Relaxed crystal structures

Cs3Na2Cl5 (P4/mmm), relaxed in r2SCAN+rVV10:
{"group": "P4/mmm", "cell": {"a": 5.349, "c": 12.063}, "sites": [["Cs", "2h", 0.5, 0.5, 0.1479], ["Cs", "1d", 0.5, 0.5, 0.5], ["Na", "2g", 0, 0, 0.2602], ["Cl", "1a", 0, 0, 0], ["Cl", "4i", 0, 0.5, 0.3088]]}
